Relaxed structures from a DFT study of these cases:
- tricarbonyl(trimethylenemethane)ruthenium adsorbed on a full inhibitor layer of pivalic acid (bound by tBuCOOH + OH* → C5H9O2* + H2O; 2.8 per nm²) on amorphous SiO2 with 4.1 OH per nm²
- the reaction [C5H9O2]* + Ru(tmm)(CO)3 → [C5H9O2]Ru(tmm)(CO)2* + CO (Ru(tmm)(CO)3 = tricarbonyl(trimethylenemethane)ruthenium) at a full inhibitor layer of pivalic acid (bound by tBuCOOH + OH* → C5H9O2* + H2O; 2.8 per nm²) on amorphous SiO2 with 4.1 OH per nm²
- the reaction O-H* + Ru(tmm)(CO)3 → O-Ru(CO)3(tmm·H)* (Ru(tmm)(CO)3 = tricarbonyl(trimethylenemethane)ruthenium) at a full inhibitor layer of pivalic acid (bound by tBuCOOH + OH* → C5H9O2* + H2O; 2.8 per nm²) on amorphous SiO2 with 4.1 OH per nm²
- the reaction Ru(tmm)(CO)3 → Ru(tmm)(CO)2* + CO (Ru(tmm)(CO)3 = tricarbonyl(trimethylenemethane)ruthenium) at a full inhibitor layer of pivalic acid (bound by tBuCOOH + OH* → C5H9O2* + H2O; 2.8 per nm²) on amorphous SiO2 with 4.1 OH per nm²
- tricarbonyl(trimethylenemethane)ruthenium adsorbed on a full inhibitor layer of pivalic acid (bound by tBuCOOH + OH* → C5H9O2* + H2O; 2.8 per nm²), less one molecule per cell, on amorphous SiO2 with 4.1 OH per nm²
- the reaction O-H* + Ru(tmm)(CO)3 → O-Ru(CO)3(tmm·H)* (Ru(tmm)(CO)3 = tricarbonyl(trimethylenemethane)ruthenium) at a full inhibitor layer of pivalic acid (bound by tBuCOOH + OH* → C5H9O2* + H2O; 2.8 per nm²), less one molecule per cell, on amorphous SiO2 with 4.1 OH per nm²
- the reaction [C5H9O2]* + Ru(tmm)(CO)3 → [C5H9O2]Ru(tmm)(CO)2* + CO (Ru(tmm)(CO)3 = tricarbonyl(trimethylenemethane)ruthenium) at a full inhibitor layer of pivalic acid (bound by tBuCOOH + OH* → C5H9O2* + H2O; 2.8 per nm²), less one molecule per cell, on amorphous SiO2 with 4.1 OH per nm²
- the reaction Ru(tmm)(CO)3 → Ru(tmm)(CO)2* + CO (Ru(tmm)(CO)3 = tricarbonyl(trimethylenemethane)ruthenium) at a full inhibitor layer of pivalic acid (bound by tBuCOOH + OH* → C5H9O2* + H2O; 2.8 per nm²), less one molecule per cell, on amorphous SiO2 with 4.1 OH per nm²

They can include metastable forms and reference structures, such as a clean host or a free molecule. Learned potentials proposed many of the starting structures, and made any amorphous part.

A slab (C27H50O67RuSi29), relaxed in r2SCAN+rVV10 with the first 34 atoms held:
174
Lattice="12.0481 0 0 -0.1842 12.0409 0 0 0 30" pbc="T T F"
H 6.495 8.504 6
H 1.397 2.37 6.221
H 5.891 4.253 6.189
H 11.44 11.547 6.235
O 0.269 11.591 6.618
O 0.771 2.226 6.933
O 8.161 3.645 7.092
H 10.633 4.226 7.212
Si 6.606 3.958 7.436
Si 6.571 8.685 7.449
Si 0.771 0.764 7.654
O 7.192 10.182 7.744
H 2.94 4.14 7.884
Si 9.444 3.98 8.027
O 5.941 2.668 8.148
O 7.549 7.546 8.092
O 5.076 8.57 8.086
O 2.237 0.405 8.21
O 6.488 5.182 8.481
O 9.145 0.083 8.704
O 11.695 0.874 8.784
O 9.067 5.368 8.81
O 3.884 10.753 8.875
O 9.703 2.679 8.951
Si 7.654 6.183 8.968
Si 7.948 10.878 9.001
Si 3.326 0.06 9.346
Si 10.2 1.178 9.301
Si 4.285 9.267 9.312
O 8.806 9.659 9.647
O 2.968 8.441 9.835
O 6.863 11.426 10.101
O 5.329 9.28 10.562
O 2.308 11.819 10.685
Si 3.015 4.307 9.329
O 3.047 5.901 9.477
O 4.476 1.16 9.66
Si 5.361 2.514 9.669
O 4.372 3.738 9.99
O 1.788 3.63 10.145
O 7.266 6.503 10.485
Si 2.859 7.029 10.586
O 6.503 2.634 10.834
O 10.321 1.098 10.904
Si 9.214 9.474 11.199
O 1.403 6.781 11.268
O 10.7 10.01 11.418
O 11.711 3.287 11.528
O 4.123 7.06 11.615
Si 1.279 3.329 11.655
O 9.037 7.958 11.712
Si 7.103 11.456 11.748
O 9.018 3.162 11.767
Si 10.44 2.372 11.907
Si 7.696 7.071 11.917
Si 5.001 8.408 11.94
Si 7.586 2.435 12.025
Si 1.975 0.319 12.103
O 7.906 0.859 12.08
O 8.206 10.349 12.093
O 1.957 1.951 12.201
O 0.273 11.88 12.225
O 6.44 7.923 12.524
O 1.662 4.577 12.65
Si 1.133 6.115 12.727
Si 11.444 10.636 12.704
O 8.104 5.82 12.835
O 4.059 9.278 12.924
O 5.976 11.227 12.901
O 0.304 9.396 13.199
O 2.713 11.609 13.185
O 11.648 6.131 13.298
O 10.75 1.825 13.392
O 7.129 2.794 13.559
O 1.871 7.175 13.719
O 10.358 11.235 13.77
Si 3.328 10.321 13.936
H 4.849 6.229 14.248
Si 8.586 5.551 14.34
Si 1.114 8.514 14.277
Si 10.3 0.667 14.4
O 9.397 4.175 14.466
Si 5.92 11.299 14.57
O 8.783 0.974 14.842
H 5.013 3.922 14.821
Si 11.187 6.574 14.804
O 9.582 6.763 14.822
O 2.27 9.47 14.839
Si 7.429 1.861 14.871
O 6.2 0.84 14.982
O 4.393 10.903 14.974
O 7.148 5.591 15.118
O 0.741 11.823 15.11
H 9.045 9.359 15.226
C 4.685 6.594 15.262
O -0.047 7.92 15.268
H 9.619 3.848 15.373
H 3.624 6.799 15.382
H 5.246 7.525 15.369
O 6.891 10.392 15.432
H 3.504 4.242 15.686
O 11.139 0.837 15.83
C 4.586 4.171 15.794
O 11.57 5.464 15.949
C 0.353 0.389 15.984
H 9.477 10.833 16.106
H 2.66 1.683 16.213
C 9.438 9.75 16.158
O 7.418 2.689 16.314
C 5.111 5.533 16.29
C 6.618 5.471 16.341
H 10.459 9.379 16.296
H 7.742 7.687 16.368
H 4.815 3.367 16.495
O 1.673 5.461 16.529
H 1.338 2.803 16.595
C 0.533 5.668 16.843
O 9.506 3.271 16.906
C 1.919 1.956 16.967
H 2.409 11.338 16.978
C 4.72 9.221 17.11
C 8.367 2.994 17.227
O 3.657 8.82 17.194
C 1.016 0.754 17.299
O 7.302 5.353 17.33
C 7.778 8.221 17.305
C 8.64 9.343 17.342
Ru 6.435 9.988 17.47
H 3.521 6.071 17.619
H 10.49 7.376 17.65
C 4.578 5.839 17.688
C 1.686 11.607 17.746
C 5.518 11.667 17.725
O 5.025 0.516 17.948
H 2.447 2.276 17.869
H 10.025 5.698 17.934
H 1.064 10.731 17.949
H 11.403 1.935 18.047
H 0.831 8.143 17.956
H 5.108 6.68 18.141
H 5.842 2.684 18.219
C 0.1 6.111 18.234
H 7.616 7.618 18.19
H 7.815 0.686 18.283
H 4.696 4.981 18.346
C 10.675 6.501 18.276
H 9.142 11.153 18.336
C 0.006 1.126 18.376
C 8.588 10.229 18.42
H 11.433 0.265 18.636
C 0.965 7.308 18.646
C 7.97 2.821 18.69
H 2.022 7.048 18.664
H 2.22 11.868 18.662
H 9.406 1.205 18.846
H 11.877 4.038 18.848
C 8.334 1.356 18.964
C 6.496 3.062 18.998
H 6.315 4.125 19.119
H 1.45 4.679 19.154
C 0.386 4.921 19.163
C 6.091 9.53 19.239
H 0.534 1.441 19.279
H 10.397 6.764 19.3
H 9.884 3.533 19.444
H 8.61 4.764 19.399
H 8.405 9.884 19.43
C 8.821 3.713 19.589
H 0.669 7.634 19.645
H 6.239 2.555 19.932
H 8.052 1.092 19.986
H 0.087 5.174 20.182
O 5.843 9.246 20.321
H 8.573 3.492 20.63

A slab (C20H44O64Si29), relaxed in r2SCAN+rVV10 with the first 34 atoms held:
157
Lattice="12.0481 0 0 -0.1842 12.0409 0 0 0 27.5" pbc="T T F"
H 6.495 8.504 6
H 1.397 2.37 6.221
H 5.891 4.253 6.189
H 11.44 11.547 6.235
O 0.269 11.591 6.618
O 0.771 2.226 6.933
O 8.161 3.645 7.092
H 10.633 4.226 7.212
Si 6.606 3.958 7.436
Si 6.571 8.685 7.449
Si 0.771 0.764 7.654
O 7.192 10.182 7.743
H 2.94 4.14 7.884
Si 9.444 3.98 8.027
O 5.941 2.668 8.148
O 7.549 7.546 8.092
O 5.076 8.57 8.086
O 2.237 0.405 8.21
O 6.488 5.182 8.481
O 9.145 0.083 8.704
O 11.695 0.874 8.784
O 9.067 5.368 8.81
O 3.884 10.753 8.875
O 9.703 2.679 8.951
Si 7.654 6.183 8.968
Si 7.948 10.878 9
Si 3.326 0.06 9.347
Si 10.2 1.178 9.301
Si 4.285 9.267 9.312
O 8.806 9.659 9.647
O 2.968 8.441 9.835
O 6.863 11.426 10.101
O 5.329 9.28 10.562
O 2.308 11.819 10.685
Si 3.002 4.299 9.332
O 2.988 5.895 9.475
O 4.472 1.166 9.657
Si 5.356 2.519 9.662
O 4.374 3.751 9.986
O 1.793 3.603 10.158
O 7.31 6.45 10.52
Si 2.845 7.027 10.585
O 6.527 2.637 10.795
O 10.334 1.101 10.905
Si 9.191 9.47 11.215
O 1.414 6.804 11.325
O 10.677 9.995 11.468
O 11.729 3.287 11.569
O 4.135 7.031 11.583
Si 1.3 3.317 11.679
O 9.011 7.955 11.735
Si 7.096 11.474 11.716
O 9.039 3.167 11.78
Si 10.457 2.363 11.925
Si 4.977 8.397 11.919
Si 7.597 2.444 11.992
Si 7.673 7.07 11.959
Si 2.001 0.297 12.131
O 7.914 0.865 12.078
O 8.178 10.357 12.094
O 1.963 1.928 12.212
O 0.316 11.802 12.265
O 6.412 7.945 12.512
O 1.712 4.575 12.656
O 5.862 11.272 12.745
Si 1.191 6.115 12.783
Si 11.446 10.593 12.752
O 3.996 9.228 12.897
O 7.989 5.908 13.03
O 2.782 11.609 13.204
O 0.283 9.337 13.26
O 10.753 1.797 13.401
O 11.728 6.111 13.403
O 7.088 2.812 13.5
O 1.944 7.179 13.775
Si 3.363 10.3 13.943
O 10.413 11.211 13.863
H 4.413 5.937 14.189
Si 1.153 8.504 14.335
Si 10.302 0.662 14.44
Si 5.944 11.293 14.401
Si 8.591 5.676 14.504
O 9.321 4.246 14.615
O 8.777 1.02 14.823
Si 7.397 1.861 14.786
O 6.208 0.789 14.886
H 5.101 4.478 14.926
Si 11.269 6.569 14.907
O 9.68 6.836 14.869
O 2.258 9.541 14.877
O 1.06 0.555 14.992
O 7.192 10.486 14.998
O 4.534 10.736 14.95
C 4.498 5.367 15.117
H 7.12 9.521 15.089
H 3.496 5.058 15.421
O 6.755 7.819 15.443
O 0.057 7.896 15.381
H 9.48 3.938 15.534
O 7.343 5.673 15.592
H 4.129 8.05 15.644
C 6.462 6.683 15.741
O 11.081 0.8 15.901
C 0.377 0.645 15.982
O 11.626 5.418 16.015
O 7.317 2.724 16.178
C 5.113 6.222 16.244
C 4.234 7.431 16.53
H 3.243 7.088 16.836
H 2.626 11.741 16.827
H 2.805 1.462 16.906
O 1.489 5.071 17.105
C 0.374 5.517 17.12
C 8.163 2.727 17.226
O 9.222 3.317 17.173
H 7.713 0.046 17.254
H 5.885 4.485 17.281
H 4.655 8.053 17.323
C 0.894 0.558 17.403
C 2.421 0.556 17.379
H 10.454 7.592 17.423
H 0.53 10.426 17.394
C 5.28 5.362 17.499
H 5.693 1.537 17.679
H 9.708 6.011 17.731
H 0.759 2.686 17.806
H 4.292 5.031 17.828
H 9.28 0.456 17.967
C 0.189 11.276 17.99
H 11.147 11.258 18.03
C 8.201 0.476 18.13
C 10.412 6.75 18.116
H 0.83 8.014 18.149
C 0.374 1.749 18.212
H 11.333 1.795 18.203
H 5.746 5.926 18.312
H 2.799 0.51 18.402
C 7.709 1.911 18.422
C 11.789 6.14 18.364
C 6.188 1.897 18.581
H 5.799 2.887 18.819
C 0.713 7.21 18.878
H 10.977 4.239 19.05
H 0.576 11.156 19.004
H 7.779 11.89 18.992
H 1.694 6.778 19.077
H 10.019 7.128 19.063
H 0.716 1.662 19.246
H 5.929 1.226 19.403
C 11.666 5.009 19.399
H 9.468 2.389 19.608
H 0.59 4.555 19.593
C 8.383 2.443 19.686
H 0.322 7.64 19.803
H 8.106 3.483 19.87
H 11.278 5.423 20.333
H 8.067 1.846 20.542

A slab (C27H50O67RuSi29), relaxed in r2SCAN+rVV10 with the first 34 atoms held:
174
Lattice="12.0481 0 0 -0.1842 12.0409 0 0 0 30" pbc="T T F"
H 6.495 8.504 6
H 1.397 2.37 6.221
H 5.891 4.253 6.189
H 11.44 11.547 6.235
O 0.269 11.591 6.618
O 0.771 2.226 6.933
O 8.161 3.645 7.092
H 10.633 4.226 7.212
Si 6.606 3.958 7.436
Si 6.571 8.685 7.449
Si 0.771 0.764 7.654
O 7.192 10.182 7.744
H 2.94 4.14 7.884
Si 9.444 3.98 8.027
O 5.941 2.668 8.148
O 7.549 7.546 8.092
O 5.076 8.57 8.086
O 2.237 0.405 8.21
O 6.488 5.182 8.481
O 9.145 0.083 8.704
O 11.695 0.874 8.784
O 9.067 5.368 8.81
O 3.884 10.753 8.875
O 9.703 2.679 8.951
Si 7.654 6.183 8.968
Si 7.948 10.878 9.001
Si 3.326 0.06 9.346
Si 10.2 1.178 9.301
Si 4.285 9.267 9.312
O 8.806 9.659 9.647
O 2.968 8.441 9.835
O 6.863 11.426 10.101
O 5.329 9.28 10.562
O 2.308 11.819 10.685
Si 3.005 4.292 9.332
O 3.022 5.888 9.469
O 4.479 1.159 9.665
Si 5.365 2.516 9.671
O 4.373 3.738 9.992
O 1.787 3.587 10.142
O 7.32 6.463 10.515
Si 2.849 7.021 10.577
O 6.529 2.644 10.819
O 10.366 1.099 10.908
Si 9.219 9.483 11.2
O 1.417 6.755 11.295
O 10.714 10.018 11.387
O 11.747 3.272 11.624
O 4.141 7.053 11.576
Si 1.32 3.307 11.675
O 9.058 7.967 11.719
Si 7.102 11.469 11.723
O 9.06 3.135 11.807
Si 7.723 7.08 11.943
Si 5.014 8.392 11.915
Si 10.481 2.332 11.97
Si 7.609 2.435 12.014
Si 2.026 0.289 12.137
O 7.927 0.859 12.055
O 8.176 10.339 12.082
O 1.97 1.912 12.207
O 0.378 11.747 12.41
O 6.45 7.936 12.504
O 1.795 4.553 12.625
Si 11.439 10.529 12.737
Si 1.246 6.082 12.775
O 5.896 11.307 12.808
O 4.107 9.267 12.92
O 8.08 5.915 12.985
O 0.19 9.223 13.242
O 2.854 11.656 13.204
O 10.796 1.729 13.444
O 11.808 6.005 13.44
O 7.104 2.791 13.538
H 4.868 6.088 13.547
O 1.99 7.203 13.693
O 10.295 11.141 13.719
Si 3.388 10.312 13.92
H 5.386 4.533 14.211
Si 1.146 8.471 14.308
Si 10.268 0.549 14.407
O 9.455 4.177 14.381
C 4.764 5.411 14.391
Si 8.716 5.599 14.427
H 3.724 5.096 14.453
Si 5.951 11.323 14.462
O 8.745 0.951 14.732
Si 7.438 1.863 14.839
O 2.257 9.535 14.755
Si 11.366 6.47 14.946
O 9.775 6.733 14.915
O 6.23 0.808 14.98
O 4.494 10.807 15.008
H 7.031 9.459 15.136
O 7.127 10.426 15.074
H 9.744 3.756 15.219
H 4.342 8.023 15.231
O 0.157 7.783 15.398
O 7.446 5.519 15.481
O 6.936 7.69 15.472
O 1.603 1.154 15.569
C 6.562 6.541 15.577
C 5.138 6.081 15.729
O 10.954 0.444 15.893
O 1.769 5.083 15.922
O -0.087 10.588 15.89
C 4.255 7.28 16.021
C 2.272 0.407 16.137
H 3.217 6.963 16.089
O 11.613 5.366 16.152
O 7.448 2.683 16.299
C 11.163 11.297 16.439
C 0.807 5.112 16.646
O 9.623 3.029 16.713
H 5.713 4.217 16.67
H 3.991 4.598 16.709
C 4.99 5.016 16.81
H 5.433 1.599 16.987
H 4.539 7.753 16.962
C 8.476 3.002 17.113
H 8.481 10.946 17.092
Ru 3.4 11.522 17.125
H 10.045 8.945 17.343
C 4.518 1.442 17.531
H 3.82 2.271 17.536
C 2.594 9.849 17.473
H 9.192 0.499 17.643
H 1.422 2.775 17.78
H 11.722 3.001 17.775
H 5.091 5.438 17.812
C 10.543 11.01 17.796
C 9.084 11.47 17.836
O 2.047 8.911 17.864
H 8.919 5.397 18.042
H 11.666 9.164 18.007
H 6.099 11.488 18.012
C 0.825 4.828 18.138
H 7.161 5.304 18.106
C 10.636 9.509 18.069
C 0.6 3.311 18.257
H 2.961 4.508 18.389
H 5.98 3.162 18.518
H 10.804 5.417 18.463
H 2.477 6.206 18.502
C 5.148 11.416 18.531
C 4.499 0.529 18.625
H 11.538 0.819 18.618
C 8.144 3.404 18.551
C 8.076 4.945 18.566
C 2.184 5.181 18.739
C 6.594 8.003 18.665
H -0.071 6.703 18.752
O 7.344 8.824 18.837
H 8.667 11.263 18.824
H 0.369 11.454 18.809
C 11.378 11.789 18.824
C 11.792 5.632 18.858
C 3.157 0.241 19.077
H 2.438 1.05 19.105
H 6.858 1.742 19.09
C 6.843 2.832 19.087
H 10.246 9.299 19.068
H 10.237 3.38 19.168
H 0.568 3.031 19.313
H 5.081 10.662 19.306
H 9.388 1.857 19.45
C 9.288 2.943 19.459
H 8.093 5.28 19.606
H 2.12 5.083 19.825
H 2.833 11.513 19.828
H 10.97 11.618 19.823
H 11.803 5.388 19.922
H 6.716 3.168 20.119
H 9.062 3.255 20.481

A slab (C26H50O66RuSi29), relaxed in r2SCAN+rVV10 with the first 34 atoms held:
172
Lattice="12.0481 0 0 -0.1842 12.0409 0 0 0 30" pbc="T T F"
H 6.495 8.504 6
H 1.397 2.37 6.221
H 5.891 4.253 6.189
H 11.44 11.547 6.235
O 0.269 11.591 6.618
O 0.771 2.226 6.933
O 8.161 3.645 7.092
H 10.633 4.226 7.212
Si 6.606 3.958 7.436
Si 6.571 8.685 7.449
Si 0.771 0.764 7.654
O 7.192 10.182 7.744
H 2.94 4.14 7.884
Si 9.444 3.98 8.027
O 5.941 2.668 8.148
O 7.549 7.546 8.092
O 5.076 8.57 8.086
O 2.237 0.405 8.21
O 6.488 5.182 8.481
O 9.145 0.083 8.704
O 11.695 0.874 8.784
O 9.067 5.368 8.81
O 3.884 10.753 8.875
O 9.703 2.679 8.951
Si 7.654 6.183 8.968
Si 7.948 10.878 9.001
Si 3.326 0.06 9.346
Si 10.2 1.178 9.301
Si 4.285 9.267 9.312
O 8.806 9.659 9.647
O 2.968 8.441 9.835
O 6.863 11.426 10.101
O 5.329 9.28 10.562
O 2.308 11.819 10.685
Si 3 4.289 9.331
O 2.99 5.885 9.466
O 4.473 1.164 9.661
Si 5.361 2.518 9.67
O 4.375 3.748 9.988
O 1.791 3.569 10.142
O 7.312 6.466 10.512
Si 2.834 7.021 10.574
O 6.515 2.632 10.826
O 10.335 1.09 10.906
Si 9.208 9.487 11.212
O 1.399 6.769 11.295
O 10.686 10.042 11.47
O 11.734 3.255 11.588
O 4.134 7.038 11.561
Si 1.307 3.295 11.669
O 9.037 7.97 11.725
Si 7.089 11.464 11.714
O 9.032 3.141 11.795
Si 10.454 2.34 11.946
Si 7.701 7.079 11.943
Si 4.987 8.39 11.908
Si 7.588 2.431 12.028
Si 2.032 0.283 12.147
O 7.896 0.851 12.098
O 8.175 10.353 12.09
O 1.978 1.913 12.219
O 0.361 11.786 12.388
O 6.426 7.938 12.498
O 1.743 4.555 12.62
O 5.845 11.248 12.736
Si 1.203 6.087 12.769
Si 11.437 10.58 12.795
O 4.02 9.243 12.881
O 8.052 5.898 12.973
O 2.826 11.631 13.246
O 0.222 9.292 13.293
O 10.749 1.76 13.419
H 4.81 5.946 13.416
O 11.761 6.033 13.43
O 7.095 2.791 13.551
O 1.955 7.194 13.697
Si 3.37 10.276 13.947
O 10.382 11.192 13.884
H 5.347 4.419 14.126
H 3.671 4.95 14.324
C 4.706 5.288 14.273
Si 1.148 8.468 14.33
Si 8.665 5.599 14.431
Si 5.974 11.247 14.383
Si 10.283 0.641 14.472
O 9.424 4.183 14.457
O 8.753 1.001 14.838
Si 7.378 1.833 14.846
O 2.264 9.507 14.834
O 6.208 0.734 14.879
Si 11.299 6.497 14.933
O 9.71 6.766 14.884
H 7.136 9.415 14.937
O 7.219 10.384 14.905
H 4.187 7.885 15.029
O 4.57 10.662 14.981
H 9.589 3.796 15.345
O 6.79 7.64 15.317
O 0.106 7.808 15.392
O 7.377 5.496 15.463
C 6.453 6.487 15.474
C 5.036 5.994 15.601
O 11.04 0.771 15.913
O 1.654 5.036 15.924
C 4.139 7.185 15.857
O 0.703 11.623 15.926
H 3.112 6.851 15.982
O 11.511 5.395 16.143
O 7.194 2.626 16.298
C 11.752 11.972 16.497
H 5.602 4.17 16.59
H 3.878 4.531 16.606
C 0.691 5.098 16.646
C 4.872 4.961 16.703
H 4.456 7.709 16.756
O 9.26 3.205 16.916
H 10.164 9.886 16.959
H 7.252 11.363 17.035
C 8.088 3.06 17.2
C 3.737 0.4 17.294
H 6.695 8.981 17.34
O 3.215 1.425 17.351
H 11.829 9.431 17.364
Ru 4.478 10.799 17.42
C 3.018 9.636 17.638
H 4.954 5.403 17.698
C 10.967 10.008 17.692
H 9.433 0.09 17.784
H 0.918 2.699 17.833
C 6.543 11.614 17.814
H 11.273 3.233 17.894
O 2.205 8.865 17.914
C 11.329 11.493 17.88
H 6.997 5.477 17.998
H 5.501 2.849 18.061
C 0.678 4.837 18.141
C 6.001 9.276 18.118
H 6.731 0.592 18.168
C 0.217 3.382 18.316
H 2.755 4.234 18.329
C 10.309 0.208 18.421
H 8.694 5.292 18.437
H 1.361 11.203 18.441
H 10.523 1.271 18.511
H 10.743 5.669 18.477
H 2.498 5.981 18.479
C 7.566 3.435 18.593
H 10.615 9.607 18.646
C 2.083 4.999 18.713
C 7.68 4.974 18.674
H 0.009 6.839 18.673
H 5.582 8.478 18.72
C 6.098 10.578 18.682
C 11.761 5.8 18.838
C 6.144 2.961 18.928
C 0.454 11.636 18.851
H 0.833 0.645 19.075
H 6.173 2.004 19.448
H 0.188 3.145 19.384
H 9.876 11.86 19.411
H 9.548 3.214 19.484
C 4.956 10.941 19.493
H 8.525 1.772 19.629
C 8.53 2.861 19.641
H 5.673 3.678 19.604
H 7.447 5.282 19.695
H 2.033 4.895 19.799
H 0.215 11.123 19.785
H 11.777 5.607 19.913
H 4.901 11.947 19.892
H 4.504 10.176 20.115
H 8.194 3.191 20.626

A slab (C20H44O64Si29), relaxed in r2SCAN+rVV10 with the first 34 atoms held:
157
Lattice="12.0481 0 0 -0.1842 12.0409 0 0 0 27.5" pbc="T T F"
H 6.495 8.504 6
H 1.397 2.37 6.221
H 5.891 4.253 6.189
H 11.44 11.547 6.235
O 0.269 11.591 6.618
O 0.771 2.226 6.933
O 8.161 3.645 7.092
H 10.633 4.226 7.212
Si 6.606 3.958 7.436
Si 6.571 8.685 7.449
Si 0.771 0.764 7.654
O 7.192 10.182 7.743
H 2.94 4.14 7.884
Si 9.444 3.98 8.027
O 5.941 2.668 8.148
O 7.549 7.546 8.092
O 5.076 8.57 8.086
O 2.237 0.405 8.21
O 6.488 5.182 8.481
O 9.145 0.083 8.704
O 11.695 0.874 8.784
O 9.067 5.368 8.81
O 3.884 10.753 8.875
O 9.703 2.679 8.951
Si 7.654 6.183 8.968
Si 7.948 10.878 9
Si 3.326 0.06 9.347
Si 10.2 1.178 9.301
Si 4.285 9.267 9.312
O 8.806 9.659 9.647
O 2.968 8.441 9.835
O 6.863 11.426 10.101
O 5.329 9.28 10.562
O 2.308 11.819 10.685
Si 3 4.306 9.336
O 2.97 5.899 9.492
O 4.471 1.168 9.658
Si 5.355 2.523 9.662
O 4.378 3.758 9.982
O 1.799 3.603 10.168
O 7.295 6.469 10.506
Si 2.832 7.033 10.605
O 6.529 2.634 10.793
O 10.337 1.105 10.905
Si 9.192 9.48 11.215
O 1.41 6.801 11.365
O 10.669 10.02 11.48
O 11.74 3.284 11.573
O 4.134 7.036 11.59
Si 1.311 3.32 11.691
O 9.011 7.969 11.729
Si 7.095 11.493 11.704
O 9.043 3.176 11.779
Si 10.461 2.37 11.923
Si 7.681 7.064 11.945
Si 4.985 8.393 11.925
Si 7.604 2.45 11.989
Si 2.011 0.302 12.135
O 7.936 0.869 12.063
O 8.166 10.36 12.111
O 1.986 1.934 12.217
O 0.312 11.839 12.263
O 6.425 7.939 12.521
O 1.711 4.573 12.677
O 5.85 11.308 12.717
Si 1.189 6.112 12.834
Si 11.458 10.62 12.753
O 4.019 9.237 12.904
O 8.056 5.879 12.956
O 0.327 9.38 13.238
O 2.78 11.597 13.209
O 10.74 1.82 13.409
O 7.087 2.793 13.496
O 11.743 6.074 13.505
O 1.943 7.196 13.798
O 10.411 11.225 13.867
Si 3.376 10.294 13.957
Si 1.157 8.529 14.338
H 7.844 10.121 14.261
Si 5.944 11.293 14.369
Si 10.308 0.684 14.453
Si 8.521 5.776 14.5
O 9.194 4.341 14.746
O 8.771 0.999 14.826
Si 7.395 1.859 14.794
H 4.902 4.882 14.823
O 9.626 6.943 14.811
O 6.218 0.77 14.904
Si 11.207 6.646 14.949
O 2.277 9.541 14.898
O 7.155 10.363 14.889
O 1.067 0.625 14.967
O 4.551 10.745 14.955
H 4.965 7.385 15.063
O 7.125 6.1 15.3
O 0.015 7.978 15.356
H 9.371 4.015 15.658
O 11.097 0.828 15.903
C 4.594 4.819 15.868
H 3.509 4.903 15.919
C 0.4 0.738 15.966
C 4.75 7.308 16.128
O 7.295 2.737 16.169
O 11.367 5.652 16.247
H 4.888 3.842 16.258
H 3.671 7.387 16.27
C 6.723 5.836 16.562
H 5.23 8.148 16.636
C 5.218 5.961 16.695
H 2.813 1.709 16.801
O 1.478 5.622 16.836
H 2.701 11.987 16.806
O 9.284 3.081 17.118
C 8.153 2.666 17.215
C 0.329 5.757 17.164
C 2.471 0.813 17.323
C 0.947 0.757 17.377
O 7.5 5.513 17.428
H 7.866 0.013 17.497
H 0.677 10.625 17.504
H 5.709 1.331 17.595
H 0.73 2.9 17.656
H 10.579 7.699 17.862
C 0.391 1.973 18.125
H 11.349 1.975 18.132
H 11.263 11.431 18.099
C 0.303 11.494 18.051
H 3.727 5.838 18.227
C 4.815 5.843 18.16
H 0.188 8.229 18.206
H 2.868 0.832 18.34
H 9.867 5.327 18.311
C 8.2 0.551 18.388
H 9.29 0.584 18.383
C 6.085 1.894 18.449
C 7.609 1.976 18.449
H 5.634 2.886 18.428
C 11.433 7.565 18.529
H 5.197 4.925 18.606
C 11.896 6.097 18.564
H 5.204 6.68 18.743
H 11.003 4.158 18.986
C 10.72 5.21 18.977
H 0.701 11.454 19.067
H 0.755 1.962 19.155
H 1.83 6.616 19.288
H 7.683 12.035 19.266
H 5.756 1.391 19.362
H 1.397 4.924 19.534
C 1.01 5.944 19.54
H 11.125 7.856 19.535
C 8.121 2.706 19.691
H 9.21 2.729 19.709
H 7.757 3.735 19.709
H 10.41 5.489 19.987
H 7.767 2.191 20.586
H 0.668 6.178 20.55
